Relaxed surfaces of Hf5BN4 (I4/m)

Miller indices refer to the conventional cell with roughly a = 7.3 Å, c = 4.6 Å. A slab's termination, or an adsorbate's site, needn't be the most stable one. Unless it was free, the lattice is the bulk crystal's, which may come from another functional.

A (001) slab with H added as an adsorbate (4 B, 1 H, 20 Hf and 16 N atoms), relaxed in RPBE with the first 20 atoms held:
41
Lattice="7.3391 0 0 0 7.3391 0 0 0 21.9178" pbc="T T F"
B 3.67 3.67 6.085
N 5.146 0.726 6.257
N 0.726 2.193 6.257
N 6.613 5.146 6.257
N 2.193 6.613 6.257
Hf 0 0 6.35
Hf 2.928 1.45 6.358
Hf 5.889 2.928 6.358
Hf 1.45 4.411 6.358
Hf 4.411 5.889 6.358
N 2.937 1.465 8.475
N 5.874 2.937 8.475
Hf 3.67 3.67 8.54
N 1.465 4.402 8.475
N 4.402 5.874 8.475
B 0 0 8.554
Hf 5.143 0.733 8.616
Hf 0.733 2.196 8.616
Hf 6.606 5.143 8.616
Hf 2.196 6.606 8.616
Hf 2.944 1.482 10.792
Hf 5.859 2.939 10.788
Hf 1.475 4.396 10.796
Hf 4.401 5.862 10.787
N 5.143 0.729 10.93
N 0.73 2.195 10.93
B 3.667 3.674 10.858
N 6.606 5.137 10.935
N 2.205 6.614 10.936
Hf 0.004 7.333 10.877
Hf 5.09 0.781 13.039
Hf 0.764 2.254 13.044
Hf 6.563 5.1 13.039
Hf 2.247 6.579 13.044
Hf 3.665 3.673 13.059
N 2.945 1.483 13.173
N 5.866 2.965 13.155
N 1.473 4.401 13.17
N 4.377 5.879 13.163
B 7.327 0.023 13.432
H 0.373 6.569 14.35

A (001) slab with H added as an adsorbate (4 B, 1 H, 20 Hf and 16 N atoms), relaxed in RPBE with the first 20 atoms held:
41
Lattice="7.3391 0 0 0 7.3391 0 0 0 21.9178" pbc="T T F"
B 3.67 3.67 6.085
N 5.146 0.726 6.257
N 0.726 2.193 6.257
N 6.613 5.146 6.257
N 2.193 6.613 6.257
Hf 0 0 6.35
Hf 2.928 1.45 6.358
Hf 5.889 2.928 6.358
Hf 1.45 4.411 6.358
Hf 4.411 5.889 6.358
N 2.937 1.465 8.475
N 5.874 2.937 8.475
Hf 3.67 3.67 8.54
N 1.465 4.402 8.475
N 4.402 5.874 8.475
B 0 0 8.554
Hf 5.143 0.733 8.616
Hf 0.733 2.196 8.616
Hf 6.606 5.143 8.616
Hf 2.196 6.606 8.616
Hf 2.95 1.488 10.812
Hf 5.851 2.951 10.812
Hf 1.488 4.389 10.812
Hf 4.389 5.851 10.812
Hf 0 0 10.877
N 5.14 0.739 10.95
N 0.739 2.2 10.949
B 3.67 3.67 10.879
N 6.6 5.14 10.95
N 2.199 6.6 10.949
Hf 5.118 0.74 13.07
N 2.933 1.442 13.128
Hf 0.739 2.221 13.07
N 5.897 2.934 13.128
N 1.441 4.406 13.129
Hf 6.6 5.118 13.071
N 4.405 5.897 13.129
Hf 2.221 6.6 13.07
Hf 3.668 3.67 13.218
B 0 0 13.321
H 3.671 3.664 15.151

A (001) slab with H added as an adsorbate (4 B, 1 H, 20 Hf and 16 N atoms), relaxed in RPBE with the first 20 atoms held:
41
Lattice="7.3391 0 0 0 7.3391 0 0 0 21.9178" pbc="T T F"
B 3.67 3.67 6.085
N 5.146 0.726 6.257
N 0.726 2.193 6.257
N 6.613 5.146 6.257
N 2.193 6.613 6.257
Hf 0 0 6.35
Hf 2.928 1.45 6.358
Hf 5.889 2.928 6.358
Hf 1.45 4.411 6.358
Hf 4.411 5.889 6.358
N 2.937 1.465 8.475
N 5.874 2.937 8.475
Hf 3.67 3.67 8.54
N 1.465 4.402 8.475
N 4.402 5.874 8.475
B 0 0 8.554
Hf 5.143 0.733 8.616
Hf 0.733 2.196 8.616
Hf 6.606 5.143 8.616
Hf 2.196 6.606 8.616
Hf 2.94 1.481 10.786
Hf 5.858 2.94 10.786
Hf 1.481 4.399 10.786
Hf 4.399 5.858 10.786
Hf 0 0 10.887
N 5.137 0.727 10.929
N 0.727 2.202 10.929
B 3.67 3.67 10.861
N 6.612 5.137 10.929
N 2.202 6.612 10.929
Hf 5.084 0.774 13.025
Hf 0.774 2.255 13.025
Hf 6.565 5.084 13.025
Hf 2.255 6.565 13.025
Hf 3.67 3.67 13.065
N 2.941 1.475 13.175
N 5.864 2.941 13.175
N 1.475 4.398 13.175
N 4.398 5.864 13.175
B 0 0 13.361
H 0 0 14.61

A (001) slab with OH added as an adsorbate (4 B, 1 H, 20 Hf, 16 N and 1 O atoms), relaxed in RPBE with the first 20 atoms held:
42
Lattice="7.3391 0 0 0 7.3391 0 0 0 21.9178" pbc="T T F"
B 3.67 3.67 6.085
N 5.146 0.726 6.257
N 0.726 2.193 6.257
N 6.613 5.146 6.257
N 2.193 6.613 6.257
Hf 0 0 6.35
Hf 2.928 1.45 6.358
Hf 5.889 2.928 6.358
Hf 1.45 4.411 6.358
Hf 4.411 5.889 6.358
N 2.937 1.465 8.475
N 5.874 2.937 8.475
Hf 3.67 3.67 8.54
N 1.465 4.402 8.475
N 4.402 5.874 8.475
B 0 0 8.554
Hf 5.143 0.733 8.616
Hf 0.733 2.196 8.616
Hf 6.606 5.143 8.616
Hf 2.196 6.606 8.616
Hf 2.925 1.456 10.818
Hf 5.864 2.937 10.8
Hf 1.486 4.421 10.816
Hf 4.358 5.88 10.819
N 5.137 0.733 10.944
B 3.671 3.664 10.863
N 6.61 5.137 10.945
N 2.207 6.597 10.94
Hf 0.056 7.317 10.892
N 0.733 2.198 10.952
Hf 5.122 0.741 13.055
N 2.938 1.492 13.146
Hf 0.738 2.225 13.066
N 5.861 2.943 13.15
Hf 3.665 3.665 13.059
N 1.46 4.384 13.137
Hf 6.584 5.12 13.056
N 4.42 5.861 13.095
B 7.318 0.006 13.329
Hf 2.229 6.594 13.427
O 2.543 6.478 15.402
H 1.872 6.707 16.059

A (001) slab with OH added as an adsorbate (4 B, 1 H, 20 Hf, 16 N and 1 O atoms), relaxed in RPBE with the first 20 atoms held:
42
Lattice="7.3391 0 0 0 7.3391 0 0 0 21.9178" pbc="T T F"
B 3.67 3.67 6.085
N 5.146 0.726 6.257
N 0.726 2.193 6.257
N 6.613 5.146 6.257
N 2.193 6.613 6.257
Hf 0 0 6.35
Hf 2.928 1.45 6.358
Hf 5.889 2.928 6.358
Hf 1.45 4.411 6.358
Hf 4.411 5.889 6.358
N 2.937 1.465 8.475
N 5.874 2.937 8.475
Hf 3.67 3.67 8.54
N 1.465 4.402 8.475
N 4.402 5.874 8.475
B 0 0 8.554
Hf 5.143 0.733 8.616
Hf 0.733 2.196 8.616
Hf 6.606 5.143 8.616
Hf 2.196 6.606 8.616
Hf 2.911 1.482 10.801
Hf 5.873 2.934 10.821
B 3.67 3.67 10.841
Hf 1.466 4.405 10.812
Hf 4.429 5.857 10.804
Hf 0.002 0.003 10.895
N 5.131 0.726 10.948
N 2.211 6.614 10.946
N 0.736 2.206 10.993
N 6.604 5.132 11
N 5.761 2.876 13.027
Hf 3.669 3.675 13.035
N 1.558 4.466 13.012
Hf 5.105 0.728 13.06
Hf 2.235 6.61 13.061
N 2.927 1.488 13.168
Hf 0.706 2.258 13.231
Hf 6.668 5.074 13.219
N 4.407 5.851 13.17
B 0.002 0 13.372
O 0.097 3.636 14.939
H 6.716 3.234 15.453

A (001) slab (4 B, 20 Hf and 16 N atoms), relaxed in RPBE with the first 20 atoms held:
40
Lattice="7.3391 0 0 0 7.3391 0 0 0 21.9178" pbc="T T F"
B 3.67 3.67 6.085
N 5.146 0.726 6.257
N 0.726 2.193 6.257
N 6.613 5.146 6.257
N 2.193 6.613 6.257
Hf 0 0 6.35
Hf 2.928 1.45 6.358
Hf 5.889 2.928 6.358
Hf 1.45 4.411 6.358
Hf 4.411 5.889 6.358
N 2.937 1.465 8.475
N 5.874 2.937 8.475
Hf 3.67 3.67 8.54
N 1.465 4.402 8.475
N 4.402 5.874 8.475
B 0 0 8.554
Hf 5.143 0.733 8.616
Hf 0.733 2.196 8.616
Hf 6.606 5.143 8.616
Hf 2.196 6.606 8.616
Hf 2.936 1.475 10.797
Hf 5.865 2.936 10.798
Hf 1.475 4.402 10.797
Hf 4.403 5.863 10.798
Hf 0.001 0 10.874
N 5.135 0.733 10.949
N 0.733 2.205 10.949
B 3.67 3.67 10.867
N 6.605 5.135 10.949
N 2.205 6.606 10.949
Hf 5.119 0.744 13.061
Hf 0.744 2.219 13.062
Hf 3.67 3.67 13.067
Hf 6.598 5.119 13.062
Hf 2.219 6.597 13.063
N 2.944 1.473 13.162
N 5.865 2.944 13.16
N 1.474 4.396 13.161
N 4.396 5.864 13.158
B 0.001 0 13.334

A (310) slab (4 B, 20 Hf and 16 N atoms), relaxed in RPBE:
40
Lattice="4.6118 0 0 2.3059 11.6042 0 0 0 21.9994" pbc="T T F"
B 4.612 4.632 7.369
N 2.306 7.058 7.535
N 4.611 9.308 7.515
N 2.305 11.57 7.482
Hf 2.306 0.02 7.624
N 2.306 2.286 7.573
Hf 2.306 4.607 7.602
Hf 4.612 6.988 7.622
Hf 4.611 2.281 7.67
Hf 2.306 9.306 7.681
N 4.612 6.958 9.74
B 2.306 -0.001 9.829
N 4.612 2.35 9.816
N 2.306 4.639 9.756
Hf 2.306 6.946 9.845
N 2.306 9.26 9.781
Hf 4.612 0.017 9.93
Hf 2.306 2.313 9.912
Hf 4.612 4.64 9.855
Hf 4.612 9.296 9.916
Hf 4.612 2.323 12.144
Hf 2.306 4.649 12.088
Hf 4.612 6.945 12.07
Hf 2.306 9.271 12.083
Hf 2.306 0.016 12.154
N 2.306 2.324 12.244
N 4.612 4.612 12.184
B 2.306 6.963 12.171
N 4.611 9.307 12.219
N 4.612 0.005 12.259
Hf 4.612 4.682 14.329
Hf 4.611 9.261 14.318
Hf 2.306 2.355 14.397
N 2.306 4.676 14.427
Hf 2.306 6.943 14.376
Hf 2.306 11.579 14.377
N 4.612 6.997 14.518
N 2.306 9.259 14.485
N 4.612 11.509 14.464
B 4.612 2.33 14.631

A (310) slab with H added as an adsorbate (8 B, 1 H, 40 Hf and 32 N atoms), relaxed in RPBE with the first 40 atoms held:
81
Lattice="9.2237 0 0 2.3059 11.6042 0 0 0 21.9994" pbc="T T F"
B 4.612 4.632 6.119
B 9.224 4.632 6.119
N 2.305 11.57 6.232
N 6.917 11.57 6.232
N 2.306 2.286 6.323
N 6.918 2.286 6.323
N 2.306 7.058 6.285
N 6.918 7.058 6.285
N 4.611 9.308 6.265
N 9.223 9.308 6.265
Hf 2.306 0.02 6.374
Hf 6.918 0.02 6.374
Hf 4.611 2.281 6.42
Hf 9.223 2.281 6.42
Hf 2.306 4.607 6.352
Hf 6.918 4.607 6.352
Hf 4.612 6.988 6.372
Hf 9.224 6.988 6.372
Hf 2.306 9.306 6.431
Hf 6.918 9.306 6.431
N 2.306 4.639 8.506
N 6.917 4.639 8.506
N 4.612 6.958 8.49
N 9.224 6.958 8.49
N 2.306 9.26 8.531
N 6.918 9.26 8.531
B 2.306 -0.001 8.579
B 6.918 -0.001 8.579
N 4.612 2.35 8.566
N 9.224 2.35 8.566
Hf 4.612 4.64 8.605
Hf 9.224 4.64 8.605
Hf 2.306 6.946 8.595
Hf 6.918 6.946 8.595
Hf 4.612 0.017 8.68
Hf 9.224 0.017 8.68
Hf 2.306 2.313 8.662
Hf 6.918 2.313 8.662
Hf 4.612 9.296 8.666
Hf 9.224 9.296 8.666
Hf 2.31 4.648 10.839
Hf 6.914 4.644 10.839
Hf 4.611 6.982 10.846
Hf 9.224 6.955 10.824
Hf 6.917 0.004 10.906
Hf 4.607 2.313 10.896
Hf 9.228 2.317 10.897
N 4.61 4.612 10.94
N 9.222 4.613 10.94
B 2.305 6.963 10.925
B 6.918 6.962 10.925
Hf 2.343 9.271 10.854
Hf 6.877 9.27 10.854
Hf 4.612 11.574 10.917
N 2.304 2.313 11
N 6.918 2.315 11
N 4.613 9.298 10.976
N 9.225 9.306 10.985
N 2.307 11.603 11.025
N 6.917 11.601 11.024
Hf 2.305 2.341 13.149
Hf 4.609 4.678 13.081
Hf 9.223 4.68 13.083
Hf 2.306 6.944 13.13
Hf 6.916 6.944 13.131
Hf 9.224 9.263 13.074
Hf 2.307 11.576 13.144
Hf 6.917 11.574 13.144
Hf 6.917 2.346 13.151
N 2.308 4.678 13.175
N 6.917 4.677 13.176
N 4.611 6.972 13.219
N 2.289 9.258 13.212
N 6.935 9.258 13.211
N 4.611 11.537 13.201
N 9.223 11.51 13.22
N 9.223 6.996 13.254
Hf 4.61 9.269 13.334
B 4.612 2.328 13.368
B 9.223 2.332 13.369
H 4.614 9.278 15.248

A (310) slab with H added as an adsorbate (8 B, 1 H, 40 Hf and 32 N atoms), relaxed in RPBE with the first 40 atoms held:
81
Lattice="9.2237 0 0 2.3059 11.6042 0 0 0 21.9994" pbc="T T F"
B 4.612 4.632 6.119
B 9.224 4.632 6.119
N 2.305 11.57 6.232
N 6.917 11.57 6.232
N 2.306 2.286 6.323
N 6.918 2.286 6.323
N 2.306 7.058 6.285
N 6.918 7.058 6.285
N 4.611 9.308 6.265
N 9.223 9.308 6.265
Hf 2.306 0.02 6.374
Hf 6.918 0.02 6.374
Hf 4.611 2.281 6.42
Hf 9.223 2.281 6.42
Hf 2.306 4.607 6.352
Hf 6.918 4.607 6.352
Hf 4.612 6.988 6.372
Hf 9.224 6.988 6.372
Hf 2.306 9.306 6.431
Hf 6.918 9.306 6.431
N 2.306 4.639 8.506
N 6.917 4.639 8.506
N 4.612 6.958 8.49
N 9.224 6.958 8.49
N 2.306 9.26 8.531
N 6.918 9.26 8.531
B 2.306 -0.001 8.579
B 6.918 -0.001 8.579
N 4.612 2.35 8.566
N 9.224 2.35 8.566
Hf 4.612 4.64 8.605
Hf 9.224 4.64 8.605
Hf 2.306 6.946 8.595
Hf 6.918 6.946 8.595
Hf 4.612 0.017 8.68
Hf 9.224 0.017 8.68
Hf 2.306 2.313 8.662
Hf 6.918 2.313 8.662
Hf 4.612 9.296 8.666
Hf 9.224 9.296 8.666
Hf 2.309 4.648 10.833
Hf 6.917 4.645 10.833
Hf 4.612 6.957 10.816
Hf 9.222 6.954 10.819
Hf 2.302 9.274 10.825
Hf 6.916 9.272 10.827
Hf 2.31 0.01 10.908
Hf 6.914 0.007 10.906
Hf 4.613 2.322 10.886
Hf 9.233 2.308 10.896
N 4.611 4.617 10.927
N 9.221 4.608 10.941
B 2.306 6.962 10.924
B 6.917 6.961 10.922
N 4.611 0 11.017
N 2.308 2.331 11.003
N 6.921 2.323 10.996
N 4.615 9.305 10.979
N 9.222 9.301 10.98
N 11.522 11.6 11.028
Hf 2.328 2.375 13.143
Hf 6.896 2.371 13.131
Hf 4.61 4.687 13.07
Hf 9.212 4.716 13.08
Hf 2.311 6.946 13.128
Hf 6.908 6.943 13.125
Hf 4.629 9.253 13.071
Hf 9.21 9.251 13.074
Hf 2.306 11.54 13.134
Hf 6.923 11.581 13.134
N 2.304 4.684 13.175
N 6.918 4.678 13.169
N 2.3 9.279 13.245
N 4.607 11.491 13.212
N 9.22 11.496 13.221
N 4.607 6.993 13.27
N 9.226 6.987 13.276
N 6.915 9.261 13.25
B 4.603 2.331 13.392
B 9.214 2.343 13.505
H 0.629 1.71 14.417

A (310) slab with OH added as an adsorbate (8 B, 1 H, 40 Hf, 32 N and 1 O atoms), relaxed in RPBE with the first 40 atoms held:
82
Lattice="9.2237 0 0 2.3059 11.6042 0 0 0 21.9994" pbc="T T F"
B 4.612 4.632 6.119
B 9.224 4.632 6.119
N 2.305 11.57 6.232
N 6.917 11.57 6.232
N 2.306 2.286 6.323
N 6.918 2.286 6.323
N 2.306 7.058 6.285
N 6.918 7.058 6.285
N 4.611 9.308 6.265
N 9.223 9.308 6.265
Hf 2.306 0.02 6.374
Hf 6.918 0.02 6.374
Hf 4.611 2.281 6.42
Hf 9.223 2.281 6.42
Hf 2.306 4.607 6.352
Hf 6.918 4.607 6.352
Hf 4.612 6.988 6.372
Hf 9.224 6.988 6.372
Hf 2.306 9.306 6.431
Hf 6.918 9.306 6.431
N 2.306 4.639 8.506
N 6.917 4.639 8.506
N 4.612 6.958 8.49
N 9.224 6.958 8.49
N 2.306 9.26 8.531
N 6.918 9.26 8.531
B 2.306 -0.001 8.579
B 6.918 -0.001 8.579
N 4.612 2.35 8.566
N 9.224 2.35 8.566
Hf 4.612 4.64 8.605
Hf 9.224 4.64 8.605
Hf 2.306 6.946 8.595
Hf 6.918 6.946 8.595
Hf 4.612 0.017 8.68
Hf 9.224 0.017 8.68
Hf 2.306 2.313 8.662
Hf 6.918 2.313 8.662
Hf 4.612 9.296 8.666
Hf 9.224 9.296 8.666
Hf 2.31 4.649 10.838
Hf 6.914 4.646 10.838
Hf 4.611 6.984 10.845
Hf 9.224 6.954 10.82
Hf 6.917 0.004 10.903
Hf 4.606 2.316 10.895
Hf 9.229 2.318 10.894
N 4.61 4.614 10.941
N 9.222 4.613 10.94
B 2.305 6.962 10.922
B 6.918 6.961 10.923
Hf 2.342 9.27 10.853
Hf 6.879 9.27 10.853
Hf 4.612 11.57 10.918
N 0.001 0 11.02
N 4.611 0 11.019
N 2.305 2.311 10.998
N 6.917 2.316 10.998
N 4.612 9.298 11.008
N 9.224 9.307 10.983
Hf 2.306 2.339 13.145
Hf 6.917 2.349 13.147
Hf 4.608 4.679 13.083
Hf 9.224 4.678 13.081
Hf 2.302 6.943 13.124
Hf 6.919 6.941 13.124
Hf 9.224 9.262 13.07
Hf 2.301 11.578 13.134
Hf 6.924 11.576 13.134
N 2.307 4.68 13.176
N 6.918 4.679 13.177
N 4.611 6.973 13.22
N 2.28 9.26 13.204
N 6.943 9.261 13.204
N 4.612 11.541 13.204
N 9.224 11.513 13.216
N 9.223 6.994 13.255
B 4.613 2.328 13.373
B 9.223 2.331 13.373
Hf 4.612 9.271 13.419
O 4.609 9.245 15.418
H 4.62 9.932 16.095

A (310) slab with OH added as an adsorbate (8 B, 1 H, 40 Hf, 32 N and 1 O atoms), relaxed in RPBE with the first 40 atoms held:
82
Lattice="9.2237 0 0 2.3059 11.6042 0 0 0 21.9994" pbc="T T F"
B 4.612 4.632 6.119
B 9.224 4.632 6.119
N 2.305 11.57 6.232
N 6.917 11.57 6.232
N 2.306 2.286 6.323
N 6.918 2.286 6.323
N 2.306 7.058 6.285
N 6.918 7.058 6.285
N 4.611 9.308 6.265
N 9.223 9.308 6.265
Hf 2.306 0.02 6.374
Hf 6.918 0.02 6.374
Hf 4.611 2.281 6.42
Hf 9.223 2.281 6.42
Hf 2.306 4.607 6.352
Hf 6.918 4.607 6.352
Hf 4.612 6.988 6.372
Hf 9.224 6.988 6.372
Hf 2.306 9.306 6.431
Hf 6.918 9.306 6.431
N 2.306 4.639 8.506
N 6.917 4.639 8.506
N 4.612 6.958 8.49
N 9.224 6.958 8.49
N 2.306 9.26 8.531
N 6.918 9.26 8.531
B 2.306 -0.001 8.579
B 6.918 -0.001 8.579
N 4.612 2.35 8.566
N 9.224 2.35 8.566
Hf 4.612 4.64 8.605
Hf 9.224 4.64 8.605
Hf 2.306 6.946 8.595
Hf 6.918 6.946 8.595
Hf 4.612 0.017 8.68
Hf 9.224 0.017 8.68
Hf 2.306 2.313 8.662
Hf 6.918 2.313 8.662
Hf 4.612 9.296 8.666
Hf 9.224 9.296 8.666
Hf 4.611 6.939 10.821
Hf 2.301 9.263 10.828
Hf 6.92 9.268 10.827
Hf 2.301 0.01 10.902
Hf 6.923 0.016 10.902
Hf 4.612 2.332 10.899
Hf 9.222 2.378 10.922
Hf 2.27 4.645 10.862
N 4.61 4.615 10.947
Hf 6.955 4.645 10.862
N 9.222 4.626 10.939
Hf 9.224 6.907 10.85
B 2.307 6.959 10.924
B 6.917 6.96 10.924
N 0 0.004 11.008
N 4.612 0.003 11.013
N 2.301 2.321 11.001
N 6.919 2.322 11.001
N 4.612 9.305 10.985
N 9.224 9.308 10.982
Hf 4.61 4.675 13.086
Hf 2.31 6.944 13.126
Hf 6.914 6.945 13.126
Hf 4.612 9.263 13.074
Hf 9.224 9.26 13.07
Hf 2.305 11.571 13.121
Hf 6.919 11.57 13.125
Hf 2.308 2.333 13.154
Hf 6.914 2.334 13.155
N 2.32 4.673 13.174
N 6.905 4.672 13.176
N 9.222 7.018 13.194
N 2.304 9.254 13.239
N 6.918 9.255 13.24
N 4.611 11.513 13.214
N 9.223 11.518 13.211
N 4.611 6.991 13.258
B 4.612 2.324 13.372
B 9.223 2.304 13.377
Hf 9.223 4.689 13.498
O 9.239 4.979 15.478
H 9.246 4.25 16.112

A (310) slab (8 B, 40 Hf and 32 N atoms), relaxed in RPBE with the first 40 atoms held:
80
Lattice="9.2237 0 0 2.3059 11.6042 0 0 0 21.9994" pbc="T T F"
B 4.612 4.632 6.119
B 9.224 4.632 6.119
N 2.305 11.57 6.232
N 6.917 11.57 6.232
N 2.306 2.286 6.323
N 6.918 2.286 6.323
N 2.306 7.058 6.285
N 6.918 7.058 6.285
N 4.611 9.308 6.265
N 9.223 9.308 6.265
Hf 2.306 0.02 6.374
Hf 6.918 0.02 6.374
Hf 4.611 2.281 6.42
Hf 9.223 2.281 6.42
Hf 2.306 4.607 6.352
Hf 6.918 4.607 6.352
Hf 4.612 6.988 6.372
Hf 9.224 6.988 6.372
Hf 2.306 9.306 6.431
Hf 6.918 9.306 6.431
N 2.306 4.639 8.506
N 6.917 4.639 8.506
N 4.612 6.958 8.49
N 9.224 6.958 8.49
N 2.306 9.26 8.531
N 6.918 9.26 8.531
B 2.306 -0.001 8.579
B 6.918 -0.001 8.579
N 4.612 2.35 8.566
N 9.224 2.35 8.566
Hf 4.612 4.64 8.605
Hf 9.224 4.64 8.605
Hf 2.306 6.946 8.595
Hf 6.918 6.946 8.595
Hf 4.612 0.017 8.68
Hf 9.224 0.017 8.68
Hf 2.306 2.313 8.662
Hf 6.918 2.313 8.662
Hf 4.612 9.296 8.666
Hf 9.224 9.296 8.666
Hf 2.306 4.645 10.838
Hf 6.917 4.646 10.839
Hf 4.612 6.95 10.822
Hf 9.224 6.951 10.822
Hf 2.305 9.27 10.829
Hf 6.916 9.27 10.829
Hf 2.306 0.01 10.906
Hf 6.917 0.009 10.906
Hf 4.611 2.318 10.896
Hf 9.224 2.318 10.897
N 4.61 4.61 10.94
N 9.222 4.61 10.94
B 2.306 6.961 10.927
B 6.917 6.962 10.927
N 0 0 11.019
N 4.612 0 11.019
N 2.305 2.32 10.999
N 6.917 2.32 10.998
N 4.612 9.304 10.986
N 9.224 9.304 10.987
Hf 4.611 4.68 13.083
Hf 9.221 4.68 13.082
Hf 2.307 6.943 13.13
Hf 6.916 6.944 13.13
Hf 4.612 9.261 13.078
Hf 9.224 9.261 13.078
Hf 2.309 11.571 13.133
Hf 6.916 11.571 13.133
Hf 2.305 2.349 13.151
Hf 6.917 2.348 13.15
N 2.307 4.676 13.18
N 6.918 4.675 13.179
N 2.305 9.259 13.249
N 6.918 9.259 13.249
N 4.612 11.509 13.218
N 9.224 11.51 13.219
N 4.611 6.991 13.266
N 9.223 6.994 13.263
B 4.612 2.329 13.379
B 9.224 2.329 13.379
